Relaxed crystal structures

PmZnSbO (P4/nmm), relaxed in r2SCAN:
{"group": "P4/nmm", "origin": 2, "cell": {"a": 4.143, "c": 9.539}, "sites": [["Pm", "2c", 0.25, 0.25, 0.3847], ["Zn", "2a", 0.75, 0.25, 0], ["Sb", "2c", 0.25, 0.25, 0.8173], ["O", "2b", 0.75, 0.25, 0.5]]}

AcZnPO (P4/nmm), relaxed in r2SCAN:
{"group": "P4/nmm", "origin": 2, "cell": {"a": 4.117, "c": 9.178}, "sites": [["Ac", "2c", 0.25, 0.25, 0.3556], ["Zn", "2a", 0.75, 0.25, 0], ["P", "2c", 0.25, 0.25, 0.8465], ["O", "2b", 0.75, 0.25, 0.5]]}

CaZnSbF (P4/nmm), relaxed in r2SCAN:
{"group": "P4/nmm", "origin": 2, "cell": {"a": 4.155, "c": 9.225}, "sites": [["Ca", "2c", 0.25, 0.25, 0.3714], ["Zn", "2a", 0.75, 0.25, 0], ["Sb", "2c", 0.25, 0.25, 0.812], ["F", "2b", 0.75, 0.25, 0.5]]}

PmZnSbO (P4/nmm), relaxed in PBEsol:
{"group": "P4/nmm", "origin": 2, "cell": {"a": 4.113, "c": 9.395}, "sites": [["Pm", "2c", 0.25, 0.25, 0.3829], ["Zn", "2a", 0.75, 0.25, 0], ["Sb", "2c", 0.25, 0.25, 0.8141], ["O", "2b", 0.75, 0.25, 0.5]]}
